Relaxed structures from a DFT study of CF adsorbed on Ru(0001) precovered with 3.9 C per nm²

They can include metastable forms and reference structures, such as a clean host or a free molecule. Learned potentials proposed many of the starting structures, and made any amorphous part.

A slab (C5FRu64), relaxed in rev-vdW-DF2 with the first 32 atoms held:
70
Lattice="10.8425 0 0 -5.4212 9.3898 0 0 0 22.5" pbc="T T F"
Ru 0 1.565 6
Ru 2.711 1.565 6
Ru 5.421 1.565 6
Ru 8.132 1.565 6
Ru -1.355 3.912 6
Ru 1.355 3.912 6
Ru 4.066 3.912 6
Ru 6.777 3.912 6
Ru -2.711 6.26 6
Ru 0 6.26 6
Ru 2.711 6.26 6
Ru 5.421 6.26 6
Ru -4.066 8.607 6
Ru -1.355 8.607 6
Ru 1.355 8.607 6
Ru 4.066 8.607 6
Ru 1.355 0.783 8.138
Ru 4.066 0.783 8.138
Ru 6.777 0.783 8.138
Ru 9.487 0.783 8.138
Ru 0 3.13 8.138
Ru 2.711 3.13 8.138
Ru 5.421 3.13 8.138
Ru 8.132 3.13 8.138
Ru -1.355 5.477 8.138
Ru 1.355 5.477 8.138
Ru 4.066 5.477 8.138
Ru 6.777 5.477 8.138
Ru -2.711 7.825 8.138
Ru 0 7.825 8.138
Ru 2.711 7.825 8.138
Ru 5.421 7.825 8.138
Ru -1.35 3.909 10.248
Ru 4.071 3.898 10.222
Ru -4.051 8.61 10.222
Ru 1.351 8.61 10.224
Ru -0.001 1.559 10.283
Ru 2.707 1.567 10.292
Ru 5.424 1.562 10.294
Ru 8.134 1.565 10.28
Ru 1.36 3.916 10.283
Ru 6.782 3.915 10.281
Ru -2.711 6.254 10.281
Ru 0.001 6.258 10.28
Ru 2.719 6.258 10.303
Ru 5.411 6.266 10.297
Ru -1.352 8.606 10.294
Ru 4.072 8.601 10.303
Ru 4.062 0.785 12.327
Ru 9.486 0.823 12.326
Ru 1.32 5.458 12.326
Ru 6.806 5.46 12.323
Ru 1.35 0.845 12.393
Ru 6.78 0.846 12.39
Ru 0.067 3.091 12.407
Ru 2.654 3.103 12.393
Ru 5.483 3.1 12.394
Ru 8.072 3.095 12.402
Ru -1.355 5.547 12.402
Ru -2.654 7.786 12.394
Ru -0.054 7.79 12.39
Ru 4.067 5.525 12.488
Ru 2.755 7.799 12.488
Ru 5.38 7.8 12.488
C -1.349 3.909 13.425
C 4.071 3.843 13.462
C -4.003 8.638 13.462
C 1.302 8.638 13.458
C 4.073 7.038 13.824
F 4.068 7.04 15.145

A slab (C5FRu64), relaxed in rev-vdW-DF2 with the first 32 atoms held:
70
Lattice="10.8425 0 0 -5.4212 9.3898 0 0 0 22.5" pbc="T T F"
Ru 0 1.565 6
Ru 2.711 1.565 6
Ru 5.421 1.565 6
Ru 8.132 1.565 6
Ru -1.355 3.912 6
Ru 1.355 3.912 6
Ru 4.066 3.912 6
Ru 6.777 3.912 6
Ru -2.711 6.26 6
Ru 0 6.26 6
Ru 2.711 6.26 6
Ru 5.421 6.26 6
Ru -4.066 8.607 6
Ru -1.355 8.607 6
Ru 1.355 8.607 6
Ru 4.066 8.607 6
Ru 1.355 0.783 8.138
Ru 4.066 0.783 8.138
Ru 6.777 0.783 8.138
Ru 9.487 0.783 8.138
Ru 0 3.13 8.138
Ru 2.711 3.13 8.138
Ru 5.421 3.13 8.138
Ru 8.132 3.13 8.138
Ru -1.355 5.477 8.138
Ru 1.355 5.477 8.138
Ru 4.066 5.477 8.138
Ru 6.777 5.477 8.138
Ru -2.711 7.825 8.138
Ru 0 7.825 8.138
Ru 2.711 7.825 8.138
Ru 5.421 7.825 8.138
Ru 4.071 3.898 10.227
Ru -4.063 8.609 10.249
Ru 1.35 8.609 10.226
Ru 0.013 1.556 10.254
Ru 2.703 1.575 10.288
Ru 5.421 1.561 10.284
Ru 8.139 1.56 10.274
Ru -1.363 3.907 10.283
Ru 1.365 3.907 10.277
Ru 6.775 3.917 10.276
Ru -2.703 6.261 10.252
Ru -0.001 6.267 10.279
Ru 2.717 6.258 10.293
Ru 5.423 6.258 10.286
Ru -1.348 8.599 10.282
Ru 4.061 8.609 10.289
Ru 4.021 0.753 12.325
Ru 8.091 3.102 12.327
Ru 1.291 5.436 12.324
Ru 1.416 0.742 12.401
Ru 6.781 0.848 12.393
Ru 9.443 0.793 12.402
Ru 2.666 3.107 12.397
Ru 5.486 3.093 12.393
Ru 0.008 3.205 12.396
Ru -1.279 5.439 12.399
Ru 6.761 5.436 12.397
Ru -0.045 7.802 12.395
Ru 5.385 7.801 12.388
Ru -2.716 7.889 12.39
Ru 4.074 5.523 12.492
Ru 2.754 7.797 12.487
C 0.008 1.574 13.425
C -2.696 6.253 13.421
C 4.076 3.845 13.457
C 1.309 8.637 13.456
C 4.126 7.081 13.787
F 4.178 7.115 15.108

A slab (C5FRu64), relaxed in rev-vdW-DF2 with the first 32 atoms held:
70
Lattice="10.8425 0 0 -5.4212 9.3898 0 0 0 22.5" pbc="T T F"
Ru 0 1.565 6
Ru 2.711 1.565 6
Ru 5.421 1.565 6
Ru 8.132 1.565 6
Ru -1.355 3.912 6
Ru 1.355 3.912 6
Ru 4.066 3.912 6
Ru 6.777 3.912 6
Ru -2.711 6.26 6
Ru 0 6.26 6
Ru 2.711 6.26 6
Ru 5.421 6.26 6
Ru -4.066 8.607 6
Ru -1.355 8.607 6
Ru 1.355 8.607 6
Ru 4.066 8.607 6
Ru 1.355 0.783 8.138
Ru 4.066 0.783 8.138
Ru 6.777 0.783 8.138
Ru 9.487 0.783 8.138
Ru 0 3.13 8.138
Ru 2.711 3.13 8.138
Ru 5.421 3.13 8.138
Ru 8.132 3.13 8.138
Ru -1.355 5.477 8.138
Ru 1.355 5.477 8.138
Ru 4.066 5.477 8.138
Ru 6.777 5.477 8.138
Ru -2.711 7.825 8.138
Ru 0 7.825 8.138
Ru 2.711 7.825 8.138
Ru 5.421 7.825 8.138
Ru 8.132 1.563 10.247
Ru 4.069 3.911 10.248
Ru -0.002 6.258 10.242
Ru 0.002 1.564 10.281
Ru 2.712 1.56 10.282
Ru 5.431 1.566 10.284
Ru -1.347 3.906 10.276
Ru 1.368 3.923 10.286
Ru 6.785 3.906 10.267
Ru -2.696 6.262 10.281
Ru 2.72 6.253 10.296
Ru 5.413 6.259 10.283
Ru -4.061 8.605 10.256
Ru -1.356 8.602 10.282
Ru 1.366 8.597 10.276
Ru 4.076 8.608 10.258
Ru 4.111 0.76 12.325
Ru 0.05 3.112 12.335
Ru 6.812 5.45 12.32
Ru 6.721 0.744 12.406
Ru 9.526 0.753 12.389
Ru 1.348 0.86 12.397
Ru 2.648 3.081 12.406
Ru 5.478 3.096 12.388
Ru 8.13 3.196 12.398
Ru -1.431 5.436 12.397
Ru -2.667 7.799 12.39
Ru 2.746 7.837 12.402
Ru 5.386 7.809 12.396
Ru -0.02 7.903 12.403
Ru 1.36 5.46 12.495
Ru 4.091 5.5 12.489
C 8.139 1.564 13.428
C -4.056 8.617 13.43
C 4.096 3.791 13.463
C -0.109 6.295 13.463
C 2.752 6.344 13.715
F 2.721 6.377 15.04

A slab (C5FRu64), relaxed in rev-vdW-DF2 with the first 32 atoms held:
70
Lattice="10.8425 0 0 -5.4212 9.3898 0 0 0 22.5" pbc="T T F"
Ru 0 1.565 6
Ru 2.711 1.565 6
Ru 5.421 1.565 6
Ru 8.132 1.565 6
Ru -1.355 3.912 6
Ru 1.355 3.912 6
Ru 4.066 3.912 6
Ru 6.777 3.912 6
Ru -2.711 6.26 6
Ru 0 6.26 6
Ru 2.711 6.26 6
Ru 5.421 6.26 6
Ru -4.066 8.607 6
Ru -1.355 8.607 6
Ru 1.355 8.607 6
Ru 4.066 8.607 6
Ru 1.355 0.783 8.138
Ru 4.066 0.783 8.138
Ru 6.777 0.783 8.138
Ru 9.487 0.783 8.138
Ru 0 3.13 8.138
Ru 2.711 3.13 8.138
Ru 5.421 3.13 8.138
Ru 8.132 3.13 8.138
Ru -1.355 5.477 8.138
Ru 1.355 5.477 8.138
Ru 4.066 5.477 8.138
Ru 6.777 5.477 8.138
Ru -2.711 7.825 8.138
Ru 0 7.825 8.138
Ru 2.711 7.825 8.138
Ru 5.421 7.825 8.138
Ru 5.422 1.565 10.249
Ru -2.71 6.259 10.249
Ru 0.004 1.562 10.285
Ru 2.718 1.562 10.282
Ru 8.129 1.562 10.269
Ru -1.354 3.917 10.269
Ru 1.354 3.917 10.258
Ru 4.066 3.905 10.276
Ru 6.775 3.913 10.279
Ru 0.011 6.255 10.283
Ru 2.711 6.26 10.288
Ru 5.428 6.264 10.276
Ru -4.06 8.603 10.282
Ru -1.351 8.605 10.285
Ru 1.365 8.601 10.283
Ru 4.061 8.607 10.258
Ru 1.402 0.755 12.332
Ru 8.168 3.109 12.324
Ru 0.028 7.809 12.325
Ru 4.006 0.742 12.398
Ru 6.824 0.758 12.392
Ru 9.479 0.864 12.393
Ru -0.074 3.096 12.393
Ru 2.754 3.082 12.395
Ru 5.424 3.194 12.403
Ru -1.31 5.449 12.392
Ru 4.131 5.44 12.393
Ru 6.722 5.442 12.403
Ru 5.484 7.811 12.395
Ru -2.706 7.897 12.398
Ru 1.343 5.499 12.492
Ru 2.686 7.825 12.492
C 5.422 1.552 13.427
C -2.699 6.266 13.427
C 1.334 3.782 13.465
C 4.168 8.691 13.465
C 2.783 6.218 13.704
F 2.85 6.179 15.027

A slab (C4Ru64), relaxed in rev-vdW-DF2 with the first 32 atoms held:
68
Lattice="10.8425 0 0 -5.4212 9.3898 0 0 0 22.5" pbc="T T F"
Ru 0 1.565 6
Ru 2.711 1.565 6
Ru 5.421 1.565 6
Ru 8.132 1.565 6
Ru -1.355 3.912 6
Ru 1.355 3.912 6
Ru 4.066 3.912 6
Ru 6.777 3.912 6
Ru -2.711 6.26 6
Ru 0 6.26 6
Ru 2.711 6.26 6
Ru 5.421 6.26 6
Ru -4.066 8.607 6
Ru -1.355 8.607 6
Ru 1.355 8.607 6
Ru 4.066 8.607 6
Ru 1.355 0.783 8.138
Ru 4.066 0.783 8.138
Ru 6.777 0.783 8.138
Ru 9.487 0.783 8.138
Ru 0 3.13 8.138
Ru 2.711 3.13 8.138
Ru 5.421 3.13 8.138
Ru 8.132 3.13 8.138
Ru -1.355 5.477 8.138
Ru 1.355 5.477 8.138
Ru 4.066 5.477 8.138
Ru 6.777 5.477 8.138
Ru -2.711 7.825 8.138
Ru 0 7.825 8.138
Ru 2.711 7.825 8.138
Ru 5.421 7.825 8.138
Ru 0.011 1.562 10.253
Ru 2.704 1.573 10.285
Ru 5.423 1.563 10.285
Ru 8.137 1.559 10.283
Ru -1.354 3.911 10.285
Ru 1.361 3.906 10.283
Ru 4.077 3.91 10.253
Ru 6.77 3.92 10.285
Ru -2.7 6.257 10.253
Ru -0.007 6.267 10.285
Ru 2.712 6.258 10.285
Ru 5.426 6.254 10.283
Ru -4.064 8.606 10.285
Ru -1.35 8.601 10.283
Ru 1.366 8.605 10.253
Ru 4.059 8.614 10.285
Ru 4.027 0.758 12.324
Ru 8.093 3.106 12.324
Ru 1.316 5.453 12.324
Ru 5.383 7.801 12.324
Ru 1.426 0.745 12.405
Ru 9.446 0.761 12.397
Ru 6.782 0.854 12.402
Ru 2.669 3.109 12.397
Ru 5.492 3.093 12.405
Ru 0.005 3.202 12.402
Ru -1.285 5.44 12.405
Ru 4.071 5.549 12.403
Ru 6.735 5.456 12.397
Ru -0.042 7.803 12.397
Ru 2.781 7.788 12.406
Ru -2.705 7.896 12.402
C 0.011 1.566 13.422
C 4.077 3.914 13.422
C -2.699 6.261 13.423
C 1.367 8.609 13.422
